Relaxed point defects in K2ZnGeO4 (Pca21)

Each is one defect in a periodic cell, named by the atoms that it adds and removes. Nearby atoms may have rearranged, and its site needn't be the most stable one. Unless it was free, the lattice is the bulk crystal's, which may come from another functional.

One interstitial O atom (Ge16K32O65Zn16, charge -2), loosely relaxed in r2SCAN:
129
Lattice="0 -11.0268 0 -11.0653 0 0 0 0 -15.8956" pbc="T T T"
Zn -2.63 -8.538 -15.86
K -10.781 -10.985 -15.822
Zn -8.221 -8.041 -15.82
K -5.309 -0.068 -15.829
K -10.87 -5.339 -15.693
Zn -2.443 -3.104 -15.665
Zn -8.34 -2.442 -15.733
O -0.92 -7.741 -15.34
O -0.802 -2.22 -15.279
O -6.506 -8.801 -15.198
O -6.643 -3.287 -15.16
O -3.903 -3.32 -14.413
O -3.766 -8.874 -14.309
O -9.457 -1.816 -14.342
O -9.325 -7.833 -14.246
K -2.48 -0.426 -13.968
K -8.138 -10.618 -13.873
Ge -5.418 -8.376 -13.863
Ge -11.05 -8.146 -13.885
K -2.779 -6.017 -13.896
K -7.966 -5.348 -13.929
Ge -5.511 -2.844 -13.87
Ge -10.962 -2.795 -13.735
O -1.096 -4.219 -13.638
O -0.277 -9.842 -13.485
O -5.587 -6.641 -13.543
O -5.755 -1.123 -13.492
O -9.795 -3.959 -12.832
O -0.504 -7.159 -12.519
O -5.828 -9.241 -12.367
O -5.81 -3.734 -12.359
O -0.514 -1.71 -12.412
Zn -0.012 -5.258 -12.119
K -8.107 -2.27 -11.968
Zn -11.016 -10.991 -11.934
Zn -5.43 -5.572 -11.891
K -2.745 -3.112 -11.909
Zn -5.413 -0.06 -11.887
K -2.649 -8.656 -11.83
K -8.171 -7.949 -11.814
O -3.613 -0.553 -11.351
O -9.18 -10.641 -11.328
O -3.721 -6.221 -11.225
O -9.593 -5.95 -10.656
O -6.69 -5.988 -10.48
O -1.221 -4.861 -10.52
O -1.124 -10.416 -10.444
O -6.585 -0.456 -10.381
K -10.828 -2.752 -10.066
K -10.881 -8.189 -10.049
Ge -8.131 -10.748 -9.907
K -5.35 -8.231 -9.894
Ge -2.643 -5.69 -9.914
K -5.46 -2.794 -9.876
Ge -2.625 -0.186 -9.927
Ge -8.205 -5.371 -9.781
O -8.053 -3.61 -9.519
O -7.821 -9.097 -9.339
O -2.111 -7.12 -8.993
O -2.132 -1.629 -9.025
O -3.485 -10.07 -8.865
O -3.508 -4.56 -8.842
O -8.741 -0.704 -8.558
K -11.003 -5.633 -8.164
O -8.291 -6.104 -8.145
K -0.133 -11.024 -8.007
Zn -2.911 -8.488 -7.875
K -5.721 -5.491 -7.899
Zn -2.939 -2.975 -7.89
Zn -8.47 -2.552 -7.931
K -5.792 -10.905 -7.842
Zn -8.38 -8.015 -7.817
O -10.179 -8.665 -7.363
O -10.214 -3.246 -7.314
O -4.634 -7.755 -7.214
O -4.665 -2.202 -7.246
O -1.792 -8.815 -6.319
O -1.868 -3.227 -6.279
O -7.379 -2.52 -6.311
O -7.306 -8.387 -6.233
K -2.843 -5.845 -6.074
K -2.822 -0.391 -6.071
Ge -0.129 -8.3 -5.951
K -8.598 -10.763 -5.933
Ge -5.662 -2.751 -5.884
Ge -0.171 -2.825 -5.926
Ge -5.585 -8.338 -5.831
K -8.597 -5.063 -5.784
O -11.006 -6.565 -5.623
O -5.257 -4.449 -5.56
O -10.996 -1.092 -5.614
O -4.997 -9.973 -5.465
O -10.719 -9.219 -4.5
O -5.357 -7.355 -4.369
O -10.791 -3.717 -4.445
O -5.366 -1.875 -4.367
Zn -0.137 -0.025 -3.985
Zn -5.584 -11.017 -3.927
K -2.961 -8.691 -3.854
Zn -0.157 -5.566 -3.942
Zn -5.624 -5.472 -3.944
K -8.417 -7.932 -3.846
K -2.969 -3.085 -3.798
K -8.427 -2.432 -3.773
O -7.421 -10.519 -3.481
O -1.951 -6.15 -3.444
O -1.956 -0.482 -3.448
O -7.434 -5.001 -3.35
O -9.963 -0.508 -2.562
O -9.983 -6.059 -2.514
O -4.431 -4.968 -2.503
O -4.457 -10.535 -2.408
Ge -8.426 -10.8 -2.043
K -0.214 -8.297 -1.979
Ge -2.92 -5.77 -2.004
Ge -2.905 -0.267 -1.955
K -5.801 -8.294 -1.9
Ge -8.492 -5.271 -1.948
K -0.264 -2.715 -1.938
K -5.744 -2.743 -1.819
O -8.83 -9.226 -1.328
O -3.438 -7.266 -1.196
O -8.93 -3.714 -1.234
O -3.272 -1.815 -1.196
O -2.079 -10.17 -0.864
O -2.063 -4.658 -0.945
O -7.644 -0.877 -0.908
O -7.719 -6.346 -0.763
K -5.321 -5.481 -0.005

One interstitial O atom (Ge16K32O65Zn16, charge -1, atomic moments summing to 0.9 μB), loosely relaxed in r2SCAN:
129
Lattice="0 -11.0268 0 -11.0653 0 0 0 0 -15.8956" pbc="T T T"
Zn -2.637 -8.537 -15.86
Zn -8.226 -8.039 -15.82
Zn -2.572 -3.046 -15.795
Zn -8.283 -2.462 -15.765
K -10.825 -0.011 -15.838
K -5.311 -0.044 -15.843
K -10.869 -5.348 -15.725
O -0.934 -7.73 -15.328
O -6.506 -8.783 -15.191
O -6.584 -3.282 -15.167
O -0.86 -2.346 -15.237
O -9.436 -1.875 -14.359
O -3.757 -8.851 -14.298
O -3.83 -3.288 -14.34
O -9.333 -7.781 -14.249
K -7.928 -5.353 -13.964
K -8.133 -10.624 -13.914
Ge -5.412 -8.363 -13.859
Ge -11.046 -8.144 -13.889
K -2.769 -6.002 -13.911
Ge -5.474 -2.834 -13.858
K -2.518 -0.401 -13.939
Ge -10.944 -2.731 -13.741
O -0.242 -9.852 -13.508
O -5.568 -6.624 -13.545
O -0.925 -4.286 -13.469
O -5.737 -1.114 -13.499
O -9.845 -3.989 -12.851
O -0.506 -7.175 -12.507
O -5.821 -9.231 -12.366
O -5.808 -3.729 -12.358
O -0.499 -1.704 -12.411
Zn -11.018 -5.337 -11.983
K -8.092 -2.276 -11.952
Zn -11.009 -10.963 -11.929
Zn -5.407 -5.567 -11.889
Zn -5.419 -0.051 -11.885
K -2.657 -8.64 -11.808
K -8.155 -7.978 -11.83
K -2.737 -3.087 -11.82
O -9.16 -10.67 -11.361
O -3.606 -0.521 -11.368
O -3.68 -6.182 -11.25
O -9.571 -5.97 -10.711
O -6.685 -5.98 -10.493
O -1.19 -4.855 -10.479
O -1.115 -10.421 -10.445
O -6.591 -0.471 -10.387
K -10.863 -8.208 -10.015
K -10.854 -2.69 -9.997
Ge -8.138 -10.759 -9.917
K -5.352 -8.226 -9.889
Ge -2.631 -5.688 -9.903
K -5.474 -2.801 -9.855
Ge -2.627 -0.177 -9.932
Ge -8.201 -5.373 -9.799
O -8.098 -3.611 -9.556
O -7.834 -9.105 -9.354
O -2.147 -1.643 -9.063
O -2.11 -7.133 -9.007
O -3.474 -10.069 -8.859
O -3.507 -4.554 -8.851
O -8.773 -0.718 -8.586
O -8.316 -6.114 -8.18
K -11.008 -5.642 -8.132
K -0.158 -11.016 -7.983
K -5.788 -10.899 -7.851
Zn -2.912 -8.485 -7.866
K -5.729 -5.491 -7.895
Zn -2.939 -2.97 -7.888
Zn -8.479 -2.556 -7.942
Zn -8.382 -8.026 -7.824
O -10.174 -8.677 -7.356
O -10.212 -3.256 -7.317
O -4.662 -2.196 -7.256
O -4.635 -7.747 -7.223
O -1.788 -8.806 -6.316
O -1.858 -3.227 -6.29
O -7.378 -2.52 -6.339
O -7.312 -8.353 -6.235
K -2.847 -5.842 -6.064
K -2.837 -0.379 -6.058
K -8.588 -10.755 -5.946
Ge -0.122 -8.308 -5.942
Ge -0.163 -2.828 -5.927
Ge -5.664 -2.745 -5.897
Ge -5.589 -8.321 -5.838
K -8.578 -5.078 -5.797
O -10.983 -6.576 -5.611
O -5.259 -4.44 -5.561
O -10.979 -1.099 -5.608
O -5.018 -9.962 -5.473
O -10.721 -9.232 -4.49
O -5.348 -7.341 -4.376
O -10.786 -3.72 -4.446
O -5.378 -1.855 -4.386
Zn -0.126 -0.039 -3.979
Zn -5.605 -11.001 -3.938
K -2.967 -8.665 -3.866
Zn -0.15 -5.567 -3.947
Zn -5.624 -5.465 -3.945
K -8.432 -7.937 -3.843
K -2.988 -3.083 -3.837
K -8.441 -2.423 -3.81
O -7.44 -10.518 -3.458
O -1.948 -6.117 -3.436
O -1.947 -0.495 -3.438
O -7.433 -4.986 -3.348
O -9.992 -6.052 -2.499
O -4.432 -4.956 -2.499
O -9.974 -0.534 -2.536
O -4.462 -10.513 -2.43
Ge -8.446 -10.805 -2.024
K -0.229 -8.299 -1.98
Ge -2.93 -5.771 -2.003
Ge -8.49 -5.275 -1.952
K -0.258 -2.757 -1.957
Ge -2.922 -0.251 -1.975
K -5.811 -8.287 -1.912
K -5.789 -2.744 -1.874
O -8.871 -9.245 -1.29
O -3.433 -7.286 -1.223
O -8.932 -3.723 -1.221
O -3.329 -1.807 -1.235
O -2.107 -4.685 -0.881
O -7.651 -0.863 -0.875
O -2.108 -10.205 -0.825
O -7.716 -6.345 -0.764
K -5.317 -5.499 -0.023

One interstitial K atom (Ge16K33O64Zn16, charge +1), loosely relaxed in r2SCAN:
129
Lattice="0 -11.0268 0 -11.0653 0 0 0 0 -15.8956" pbc="T T T"
K -5.458 -10.993 -15.887
Zn -2.697 -8.479 -15.796
Zn -2.674 -3.015 -15.772
K -10.994 -0.08 -15.83
K -10.775 -5.536 -15.715
O -6.459 -8.531 -15.365
O -6.517 -3.105 -15.196
O -1.023 -7.735 -15.059
O -9.575 -3.168 -14.891
O -1.194 -2.144 -14.814
O -9.334 -7.646 -14.284
O -3.842 -3.615 -14.325
O -3.816 -8.743 -14.233
K -8.282 -9.969 -14.03
Ge -5.491 -8.265 -13.895
K -2.719 -5.946 -13.924
Ge -10.996 -2.917 -13.857
Ge -5.372 -2.896 -13.855
K -2.684 -0.15 -13.883
Ge -10.961 -8.181 -13.778
K -8.058 -5.2 -13.803
O -0.032 -9.94 -13.52
O -5.631 -6.555 -13.465
K -8.002 -1.568 -13.461
O -5.26 -1.153 -13.509
O -0.485 -4.503 -13.313
O -6.099 -9.273 -12.557
O -6.044 -3.674 -12.389
O -10.543 -1.925 -12.447
O -0.176 -7.409 -12.207
K -2.54 -3.232 -11.999
Zn -10.803 -0.031 -11.953
K -2.549 -8.479 -11.872
Zn -5.447 -0.002 -11.94
Zn -10.967 -5.534 -11.759
Zn -5.506 -5.508 -11.834
K -8.283 -7.905 -11.655
O -9.012 -10.495 -11.395
O -3.645 -5.665 -11.272
O -3.664 -10.762 -11.204
O -9.123 -5.135 -11.233
K -8.295 -2.712 -10.991
O -6.583 -0.669 -10.508
O -0.92 -10.887 -10.439
O -6.61 -6.16 -10.363
O -1.049 -5.024 -10.281
K -5.246 -8.388 -10.036
Ge -8.072 -10.88 -9.943
K -5.283 -2.937 -9.851
Ge -2.575 -0.261 -9.923
Ge -2.602 -5.755 -9.84
Ge -8.155 -5.49 -9.784
K -0.06 -2.651 -9.796
K -10.933 -8.453 -9.748
O -2.67 -2.012 -9.622
O -2.36 -7.463 -9.406
O -7.604 -9.43 -9.051
O -7.691 -4.047 -8.851
O -8.932 -1.029 -8.916
O -9.023 -6.651 -8.789
O -2.842 -10.461 -8.38
O -3.171 -4.862 -8.419
K -5.485 -10.951 -8.027
Zn -2.846 -8.564 -7.874
K -5.628 -5.631 -7.877
Zn -2.911 -2.984 -7.909
Zn -8.392 -8.174 -7.775
K -0.192 -5.603 -7.811
Zn -8.44 -2.569 -7.783
K -0.17 -0.112 -7.817
O -4.671 -8.052 -7.421
O -4.627 -2.29 -7.299
O -10.181 -3.264 -7.231
O -10.101 -8.92 -7.102
O -1.788 -8.398 -6.269
O -1.802 -2.799 -6.343
O -7.286 -2.177 -6.306
O -7.273 -7.79 -6.25
K -8.291 -10.693 -5.977
Ge -5.596 -8.293 -5.924
K -2.963 -5.896 -5.885
K -8.343 -5.23 -5.94
Ge -5.63 -2.686 -5.899
Ge -0.098 -2.719 -5.857
Ge -0.082 -8.308 -5.802
K -3.008 -0.335 -5.813
O -5.506 -4.422 -5.567
O -5.521 -10.021 -5.532
O -10.641 -6.638 -5.47
O -10.676 -1.057 -5.454
O -4.952 -7.325 -4.587
O -10.92 -3.682 -4.393
O -5.134 -1.811 -4.433
O -10.985 -9.202 -4.277
Zn -5.539 -5.539 -3.984
K -8.558 -2.159 -4.034
K -8.579 -8.086 -3.884
Zn -0.084 -5.56 -3.939
Zn -5.612 -0.002 -3.879
K -2.796 -3.096 -3.823
Zn -0.109 -0.055 -3.849
K -2.782 -8.622 -3.749
O -1.88 -6.075 -3.375
O -7.364 -5.812 -3.397
O -1.896 -0.619 -3.29
O -7.411 -10.729 -3.158
O -4.415 -10.444 -2.472
O -4.387 -4.923 -2.536
O -10.036 -5.83 -2.367
O -10.012 -0.517 -2.348
K -5.761 -8.166 -2.09
Ge -8.384 -5.274 -2.071
Ge -2.882 -5.692 -1.967
K -5.657 -2.7 -1.988
O -8.29 -3.513 -1.906
Ge -2.923 -0.206 -1.909
Ge -8.528 -10.757 -1.788
K -0.245 -8.157 -1.821
K -0.021 -2.924 -1.828
O -8.883 -9.094 -1.276
O -3.395 -7.174 -1.142
O -3.434 -1.646 -1.011
O -2.041 -4.566 -0.88
O -2.12 -10.073 -0.836
O -7.912 -5.968 -0.515
O -8.044 -0.651 -0.324
Zn -8.18 -2.616 -0.236
Zn -8.208 -7.784 -0.02
K -5.388 -5.495 -0.015

One interstitial Zn atom (Ge16K32O64Zn17, charge +2), relaxed in r2SCAN:
129
Lattice="0 -11.0268 0 -11.0653 0 0 0 0 -15.8956" pbc="T T T"
Zn -2.613 -2.995 -15.865
K -5.214 -10.975 -15.79
K -0.01 -10.521 -15.821
Zn -2.688 -8.488 -15.812
Zn -8.222 -8.017 -15.796
K -10.911 -5.516 -15.83
Zn -7.708 -2.552 -15.581
O -0.649 -2.347 -15.542
O -6.464 -8.694 -15.234
O -0.921 -7.823 -15.235
O -6.16 -3.449 -15.108
O -9.29 -2.154 -14.476
O -3.767 -8.709 -14.23
O -9.305 -7.835 -14.194
O -3.477 -2.942 -14.155
K -8.107 -10.609 -13.894
K -8.061 -5.332 -13.871
Ge -10.938 -2.671 -13.912
Ge -5.451 -8.307 -13.814
Ge -11.007 -8.157 -13.78
K -2.587 -5.818 -13.794
K -2.572 -0.286 -13.834
Ge -5.201 -2.806 -13.742
O -5.666 -6.585 -13.473
O -0.088 -4.365 -13.531
O -5.766 -1.142 -13.508
O -0.272 -9.85 -13.388
O -0.396 -1.705 -12.553
O -5.907 -9.255 -12.39
O -0.386 -7.201 -12.364
O -5.525 -3.698 -12.256
Zn -5.445 -0.056 -11.888
Zn -10.966 -10.954 -11.846
Zn -5.38 -5.594 -11.82
Zn -10.957 -5.402 -11.846
K -7.981 -2.457 -11.835
K -2.598 -8.631 -11.748
K -8.174 -7.986 -11.707
K -2.604 -3.066 -11.647
O -9.115 -10.626 -11.405
O -9.125 -4.961 -11.392
O -3.606 -0.406 -11.353
O -3.6 -6.124 -11.236
O -6.646 -6.119 -10.456
O -1.06 -10.522 -10.361
O -1.093 -4.937 -10.398
O -6.61 -0.589 -10.427
Ge -8.146 -5.312 -9.951
K -10.833 -2.671 -9.973
Ge -8.133 -10.833 -9.942
K -5.276 -8.326 -9.866
Ge -2.614 -0.221 -9.894
K -10.84 -8.278 -9.847
Ge -2.573 -5.761 -9.842
K -5.256 -2.775 -9.773
O -7.718 -9.265 -9.227
O -7.662 -3.78 -9.211
O -2.227 -1.812 -9.22
O -2.09 -7.275 -9.052
O -8.959 -6.401 -8.813
O -8.935 -0.842 -8.76
O -3.371 -10.208 -8.681
O -3.347 -4.69 -8.653
Zn -8.453 -2.544 -7.958
K -5.751 -11.006 -7.937
Zn -8.441 -8.057 -7.882
K -0.181 -5.576 -7.876
K -5.755 -5.546 -7.94
Zn -2.845 -8.547 -7.8
Zn -2.861 -2.988 -7.818
K -0.237 -0.153 -7.841
O -10.211 -3.212 -7.401
O -10.095 -8.911 -7.22
O -4.562 -7.794 -7.184
O -4.586 -2.239 -7.183
O -7.389 -2.367 -6.363
O -7.332 -7.711 -6.335
O -1.741 -8.882 -6.228
O -1.759 -3.087 -6.218
K -8.43 -10.751 -6.03
K -2.958 -5.849 -6.029
K -8.472 -5.161 -6.003
Ge -5.69 -8.211 -5.881
Ge -0.025 -2.827 -5.918
Ge -5.721 -2.732 -5.916
K -3.037 -0.316 -5.942
Ge -0.055 -8.473 -5.844
O -5.542 -9.951 -5.555
O -5.391 -4.446 -5.56
O -10.836 -6.752 -5.533
O -10.683 -1.169 -5.417
O -10.566 -3.852 -4.571
O -5.326 -7.354 -4.364
O -5.453 -1.838 -4.401
O -10.706 -9.324 -4.319
K -3.259 -3.167 -4.054
Zn -0.075 -5.618 -4.028
Zn -5.756 -11.012 -3.948
K -3 -8.634 -3.888
Zn -5.693 -5.496 -3.946
K -8.425 -2.386 -3.898
Zn -0.082 -0.121 -3.87
K -8.453 -7.934 -3.84
O -7.613 -10.666 -3.356
O -1.94 -5.695 -3.439
O -1.912 -0.493 -3.397
O -7.482 -4.955 -3.334
O -4.514 -10.573 -2.523
O -4.518 -5.032 -2.451
K -0.811 -3.068 -2.455
O -10.063 -5.911 -2.419
O -10.026 -0.776 -2.117
K -0.318 -8.152 -2.004
Ge -2.96 -5.74 -1.989
K -5.766 -2.779 -1.95
Ge -2.988 -0.292 -2.004
K -5.753 -8.307 -1.936
Ge -8.514 -5.213 -1.935
Ge -8.477 -10.848 -1.844
O -3.218 -7.41 -1.445
O -3.311 -1.933 -1.409
O -8.96 -9.27 -1.217
O -8.809 -3.6 -1.123
O -2.399 -10.295 -0.686
O -7.828 -6.264 -0.691
O -2.293 -4.796 -0.637
Zn -9.974 -2.091 -0.625
O -7.656 -0.835 -0.633
K -5.324 -5.76 -0.01

One interstitial Zn atom (Ge16K32O64Zn17, charge +1, atomic moments summing to 0.7 μB), loosely relaxed in r2SCAN:
129
Lattice="0 -11.0268 0 -11.0653 0 0 0 0 -15.8956" pbc="T T T"
K -5.313 -5.739 -15.893
Zn -2.608 -2.986 -15.859
K -5.191 -10.973 -15.788
K -11.063 -10.536 -15.818
Zn -2.684 -8.491 -15.81
Zn -8.218 -8.039 -15.796
K -10.916 -5.491 -15.847
Zn -7.748 -2.532 -15.596
O -0.689 -2.331 -15.501
O -6.456 -8.71 -15.216
O -0.925 -7.805 -15.225
O -6.197 -3.447 -15.097
O -9.29 -2.146 -14.405
O -3.758 -8.685 -14.218
O -9.302 -7.844 -14.186
O -3.504 -2.951 -14.155
K -8.099 -10.622 -13.904
K -8.08 -5.317 -13.905
Ge -10.949 -2.666 -13.884
Ge -5.447 -8.301 -13.805
Ge -11.008 -8.155 -13.776
K -2.58 -5.813 -13.808
K -2.569 -0.303 -13.837
Ge -5.227 -2.804 -13.744
O -5.68 -6.579 -13.464
O -0.112 -4.372 -13.519
O -5.771 -1.132 -13.501
O -0.296 -9.844 -13.379
O -0.419 -1.717 -12.501
O -5.888 -9.244 -12.369
O -0.378 -7.206 -12.348
O -5.543 -3.683 -12.242
Zn -5.443 -0.054 -11.888
Zn -10.97 -10.962 -11.849
K -2.591 -8.633 -11.752
Zn -5.383 -5.577 -11.822
Zn -10.96 -5.398 -11.847
K -7.993 -2.452 -11.84
K -8.164 -7.974 -11.717
K -2.622 -3.07 -11.652
O -9.122 -10.596 -11.397
O -9.123 -4.967 -11.385
O -3.605 -0.411 -11.348
O -3.602 -6.116 -11.239
O -6.637 -6.113 -10.444
O -1.095 -4.931 -10.39
O -6.613 -0.583 -10.425
O -1.059 -10.515 -10.349
K -10.838 -2.668 -9.971
Ge -8.134 -10.823 -9.944
K -10.831 -8.276 -9.854
K -5.269 -8.318 -9.869
Ge -8.141 -5.308 -9.947
Ge -2.612 -0.22 -9.893
Ge -2.575 -5.757 -9.845
K -5.26 -2.765 -9.773
O -7.708 -9.26 -9.22
O -7.66 -3.775 -9.204
O -2.23 -1.81 -9.208
O -2.089 -7.276 -9.066
O -8.951 -6.394 -8.801
O -8.933 -0.837 -8.761
O -3.382 -10.206 -8.687
O -3.352 -4.692 -8.651
Zn -8.456 -2.541 -7.953
K -5.757 -11.004 -7.937
Zn -8.439 -8.055 -7.875
K -0.181 -5.566 -7.886
K -5.758 -5.542 -7.931
Zn -2.847 -8.546 -7.814
Zn -2.867 -2.99 -7.811
K -0.234 -0.147 -7.839
O -10.217 -3.205 -7.404
O -10.099 -8.902 -7.232
O -4.564 -7.788 -7.204
O -4.59 -2.232 -7.184
O -7.392 -2.366 -6.36
O -7.323 -7.717 -6.331
O -1.745 -8.883 -6.25
O -1.763 -3.11 -6.216
K -8.443 -10.749 -6.015
K -2.951 -5.856 -6.022
K -8.479 -5.166 -5.999
Ge -0.062 -8.463 -5.855
Ge -5.675 -8.215 -5.887
Ge -0.03 -2.826 -5.915
Ge -5.721 -2.729 -5.912
K -3.025 -0.315 -5.935
O -5.509 -9.952 -5.568
O -10.864 -6.736 -5.556
O -5.381 -4.442 -5.562
O -10.708 -1.162 -5.425
O -10.563 -3.858 -4.577
O -5.288 -7.357 -4.379
O -5.454 -1.832 -4.4
O -10.71 -9.31 -4.337
K -3.273 -3.172 -4.05
Zn -0.069 -5.627 -4.016
Zn -5.755 -11 -3.944
K -2.978 -8.645 -3.886
Zn -5.694 -5.509 -3.949
K -8.426 -2.397 -3.877
K -8.451 -7.948 -3.828
Zn -0.047 -0.118 -3.837
O -7.606 -10.641 -3.385
O -1.941 -5.699 -3.446
O -7.495 -5 -3.381
O -1.908 -0.464 -3.407
O -4.503 -10.556 -2.528
O -4.522 -5.044 -2.456
K -0.831 -3.055 -2.474
O -10.047 -5.969 -2.432
O -10.016 -0.766 -2.156
K -0.309 -8.181 -1.992
Ge -2.96 -5.746 -1.993
Ge -2.982 -0.289 -2.007
Ge -8.461 -10.852 -1.857
K -5.752 -8.296 -1.931
Ge -8.498 -5.249 -1.949
K -5.767 -2.786 -1.937
O -3.213 -7.419 -1.45
O -3.308 -1.938 -1.43
O -8.957 -9.273 -1.221
O -8.807 -3.648 -1.129
O -2.404 -10.304 -0.67
O -7.778 -6.319 -0.734
O -7.574 -0.826 -0.678
O -2.308 -4.8 -0.639
Zn -10.002 -2.129 -0.63

One interstitial Ge atom (Ge17K32O64Zn16, charge +4), loosely relaxed in r2SCAN:
129
Lattice="0 -11.0268 0 -11.0653 0 0 0 0 -15.8956" pbc="T T T"
K -10.76 -10.641 -15.866
K -5.606 -5.918 -15.879
Zn -2.61 -8.481 -15.767
Zn -8.165 -8.056 -15.811
K -10.642 -5.567 -15.627
O -6.178 -3.055 -15.506
Ge -2.094 -3.1 -15.387
O -0.801 -1.836 -15.26
O -6.38 -8.668 -15.243
O -0.844 -7.823 -15.209
O -3.696 -3.409 -14.549
O -9.282 -3.06 -14.379
O -3.691 -8.724 -14.183
O -9.23 -7.989 -14.172
O -1.091 -3.954 -13.992
Ge -5.354 -2.783 -13.902
Ge -10.906 -2.635 -13.892
K -2.631 -0.112 -13.908
Ge -5.385 -8.355 -13.799
Ge -10.945 -8.269 -13.785
K -2.686 -6.106 -13.803
K -7.973 -5.363 -13.763
K -8.029 -10.572 -13.711
O -5.445 -1.09 -13.547
O -0.215 -9.963 -13.412
O -5.623 -6.641 -13.436
O -5.823 -3.788 -12.569
O -5.859 -9.298 -12.378
O -0.362 -7.271 -12.394
O -11.008 -1.854 -12.348
Zn -10.907 -10.971 -11.805
Zn -5.381 -5.6 -11.836
K -8.173 -2.449 -11.778
Zn -5.356 -0.059 -11.818
K -2.576 -8.646 -11.651
K -2.523 -3.073 -11.725
K -8.084 -7.973 -11.646
Zn -10.933 -5.677 -11.554
O -9.162 -5.073 -11.396
O -3.536 -0.537 -11.391
O -3.582 -6.036 -11.321
O -9.119 -10.508 -11.228
O -1.043 -10.521 -10.388
O -6.612 -5.982 -10.41
O -1.112 -4.902 -10.392
O -6.607 -0.597 -10.448
K -5.351 -2.878 -9.957
Ge -2.601 -5.77 -9.878
Ge -8.162 -5.275 -9.916
Ge -2.576 -0.26 -9.923
Ge -8.066 -10.805 -9.834
K -5.258 -8.246 -9.848
K -10.754 -2.703 -9.782
K -10.745 -8.382 -9.738
O -7.834 -3.67 -9.27
O -2.073 -7.309 -9.183
O -2.127 -1.815 -9.22
O -7.612 -9.243 -9.112
O -3.385 -10.187 -8.804
O -8.932 -6.379 -8.769
O -3.415 -4.749 -8.706
O -8.779 -0.796 -8.571
Zn -2.918 -3.029 -7.957
K -5.674 -10.997 -7.916
Zn -2.838 -8.549 -7.884
K -0.216 -5.528 -7.886
K -0.156 -0.022 -7.879
Zn -8.32 -7.993 -7.794
K -5.782 -5.458 -7.833
Zn -8.373 -2.534 -7.786
O -4.687 -2.358 -7.45
O -4.527 -7.779 -7.237
O -10.119 -3.245 -7.206
O -9.991 -8.785 -7.089
O -1.844 -3.21 -6.376
O -1.75 -8.907 -6.334
O -7.191 -7.539 -6.264
O -7.273 -2.532 -6.174
K -8.376 -10.725 -5.973
K -2.881 -5.87 -6.019
K -2.896 -0.405 -6.004
Ge -0.127 -8.377 -5.85
Ge -5.571 -8.173 -5.871
K -8.633 -5.183 -5.928
Ge -0.188 -2.808 -5.92
Ge -5.523 -2.729 -5.95
O -5.568 -9.902 -5.504
O -0.026 -6.634 -5.523
O -10.958 -1.097 -5.515
O -5.124 -4.389 -5.416
O -4.921 -1.699 -4.642
O -5.028 -7.358 -4.361
O -10.935 -3.737 -4.438
O -10.905 -9.206 -4.302
Zn -5.712 -5.616 -4.121
K -8.851 -2.245 -4.094
K -8.544 -7.921 -3.958
Zn -0.214 -5.559 -3.929
K -2.853 -3.192 -3.948
Zn -5.516 -0.003 -3.947
Zn -0.164 -0.038 -3.904
K -2.747 -8.586 -3.755
O -7.429 -5.401 -3.369
O -2.06 -5.827 -3.257
O -1.849 -0.79 -3.194
O -7.31 -0.185 -3.192
K -6.337 -2.815 -2.778
O -10.103 -5.929 -2.433
O -10.028 -0.401 -2.411
O -4.407 -10.767 -2.348
K -5.702 -8.417 -1.995
Ge -8.525 -5.281 -1.98
O -4.378 -4.555 -1.993
K -0.103 -2.734 -2.014
Ge -8.444 -10.844 -1.893
K -0.077 -8.252 -1.879
Ge -2.89 -5.548 -1.756
Ge -2.831 -0.331 -1.825
O -8.633 -3.547 -1.6
O -8.51 -9.103 -1.523
O -3.367 -7.037 -0.969
O -2.132 -10.124 -0.793
O -1.878 -4.435 -0.676
Zn -4.532 -3.202 -0.658
O -3.107 -1.863 -0.723
O -8.062 -6.172 -0.521
O -8.109 -0.643 -0.336
Zn -8.17 -2.541 -0.032
K -5.557 -0.025 -0.017
